Relaxed structures: Im-3m V(100) on I41/amd Mo2N(001)

2 cells of V(100) on 1 of Mo2N(001), with [011] along [100]; the film is strained by +1.0% and +1.0% in the plane and −0.9% along its normal. The learned potential PET-MAD placed the film on the substrate, for up to three pairs of terminations. DFT then relaxed up to 6 Å on each side of the interface, with the rest of the substrate held and the rest of the film rigid, and the same atoms of each slab alone.

The interface (Mo12N6V16), relaxed in r2SCAN+rVV10:
34
Lattice="4.2552 0 0 0 4.2552 0 0 0 35.84" pbc="T T F"
N 4.229 2.052 6.947
Mo 2.103 2.256 7.243
Mo 4.241 4.224 7.29
Mo 2.103 0.007 8.999
Mo 4.226 2.08 9.117
N 2.089 2.107 9.239
Mo 4.222 0.022 11.044
N 2.078 0.001 11.125
Mo 2.145 2.131 11.309
Mo 0 2.126 12.981
N 0.013 4.253 13.141
Mo 2.143 4.251 13.212
Mo 2.13 2.131 14.928
N 0.005 2.122 15.059
Mo 0.025 4.251 15.273
N 2.144 2.126 16.968
Mo 0.019 2.125 17.185
Mo 2.147 4.253 17.17
V 0.019 4.253 18.779
V 2.147 2.126 18.928
V 0.018 2.124 20.285
V 2.145 4.252 20.254
V 2.145 2.124 21.747
V 0.017 4.252 21.769
V 0.017 2.126 23.249
V 2.145 4.254 23.251
V 2.146 2.127 24.685
V 0.018 4.255 24.685
V 0.017 2.126 26.197
V 2.145 4.253 26.197
V 2.144 2.123 27.685
V 0.016 4.25 27.685
V 0.014 2.12 28.998
V 2.142 4.247 28.998

The strained slab of Im-3m V(100) alone (V16), relaxed in r2SCAN+rVV10:
16
Lattice="4.2552 0 0 0 4.2552 0 0 0 24" pbc="T T F"
V 0.01 0.002 7.016
V 2.138 2.13 7.016
V 2.14 0.005 8.286
V 0.012 2.133 8.286
V 0.014 0.008 9.767
V 2.141 2.135 9.767
V 2.143 0.01 11.282
V 0.015 2.137 11.282
V 0.016 0.01 12.712
V 2.144 2.138 12.712
V 2.143 0.009 14.224
V 0.015 2.137 14.224
V 0.015 0.006 15.712
V 2.142 2.134 15.712
V 2.14 0.003 17.025
V 0.012 2.131 17.025
